Relaxed surfaces of Eu2AsSe (P4/mmm)

Miller indices refer to the conventional cell with roughly a = 4.3 Å, c = 6.1 Å. A slab's termination, or an adsorbate's site, needn't be the most stable one. Unless it was free, the lattice is the bulk crystal's, which may come from another functional.

A (001) slab (3 As, 6 Eu and 3 Se atoms, net moment 39.3 μB), relaxed in r2SCAN+rVV10 with the first 4 atoms held:
12
Lattice="4.2699 0 0 0 4.2699 0 0 0 30.5499" pbc="T T F"
Eu 0 0 13.766
Se 2.135 2.135 13.766
As 0 0 16.784
Eu 2.135 2.135 16.784
Se 2.135 2.135 7.626
Eu 0 0 7.832
Eu 2.135 2.135 10.734
As 0 0 10.756
Eu 0 0 19.804
Se 2.135 2.135 19.797
As 0 0 22.795
Eu 2.135 2.135 22.804

A (110) slab (4 As, 8 Eu and 4 Se atoms, net moment 52.2 μB), relaxed in r2SCAN+rVV10:
16
Lattice="6.0359 0 0 0 6.0385 0 0 0 24.5178" pbc="T T F"
As 3.018 0 7.737
Se 0 3.019 7.68
Eu 0 0 7.767
Eu 3.018 3.019 7.808
Eu 3.018 0 10.747
Eu 0 3.019 10.725
Se 0 0 10.753
As 3.018 3.019 10.774
As 3.018 0 13.744
Eu 0 0 13.793
Se 0 3.019 13.765
Eu 3.018 3.019 13.771
Eu 3.018 0 16.709
Se 0 0 16.838
Eu 0 3.019 16.751
As 3.018 3.019 16.78

A (210) slab (6 As, 12 Eu and 6 Se atoms, net moment 78.2 μB), relaxed in r2SCAN+rVV10 with the first 8 atoms held:
24
Lattice="6.0359 0 0 0 9.5477 0 0 0 25.9625" pbc="T T F"
Se 0 0.955 11.549
Eu 3.018 0.955 11.549
Eu 0 3.819 12.504
As 3.018 3.819 12.504
Se 0 6.683 13.459
Eu 3.018 6.683 13.459
Eu 0 0 14.413
As 3.018 0 14.413
Se 0 8.72 7.686
Eu 3.018 8.794 7.845
Eu 0 1.936 8.73
As 3.018 1.991 8.699
Se 0 4.765 9.641
Eu 3.018 4.732 9.741
Eu 0 7.626 10.474
As 3.018 7.618 10.549
Se 0 2.876 15.432
Eu 3.018 2.887 15.416
Eu 0 5.774 16.251
As 3.018 5.75 16.323
Eu 3.018 8.564 17.193
Se 0 8.528 17.321
Eu 0 1.743 18.171
As 3.018 1.766 18.183

A (100) slab (6 As, 12 Eu and 6 Se atoms, net moment 78 μB), relaxed in r2SCAN+rVV10:
24
Lattice="6.0359 0 0 0 8.5397 0 0 0 28.2696" pbc="T T F"
As 3.018 0 7.813
Eu 0 0 7.861
Se 0 2.128 9.845
Se 0 6.411 9.845
Eu 3.018 2.038 9.935
Eu 3.018 6.502 9.935
Eu 0 4.27 11.935
As 3.018 4.27 11.926
Eu 0 0 12.007
As 3.018 0 12.051
Se 0 2.135 14.135
Eu 3.018 2.135 14.135
Se 0 6.405 14.135
Eu 3.018 6.405 14.135
As 3.018 4.27 16.219
Eu 0 0 16.335
As 3.018 0 16.343
Eu 0 4.27 16.263
Eu 3.018 2.232 18.335
Eu 3.018 6.308 18.335
Se 0 2.142 18.425
Se 0 6.398 18.425
Eu 0 4.27 20.409
As 3.018 4.27 20.457

A (111) slab (4 As, 8 Eu and 4 Se atoms, net moment 52.1 μB), relaxed in r2SCAN+rVV10 with the first 8 atoms held:
16
Lattice="6.0385 0 0 3.0193 6.749 0 0 0 24.911" pbc="T T F"
Se 3.019 5.398 10.43
Eu 6.039 5.398 10.43
As 3.019 1.348 11.78
Eu 6.039 1.348 11.78
Eu 3.019 4.048 13.131
Se 6.039 4.048 13.131
As 3.019 6.747 14.481
Eu 6.039 6.747 14.481
Se 3.019 0.052 7.739
Eu 6.039 0.159 7.872
As 6.039 2.727 9.121
Eu 3.019 2.62 9.172
Eu 6.039 2.707 15.746
Se 3.019 2.679 15.808
Eu 3.019 5.28 17.047
As 6.039 5.284 17.095
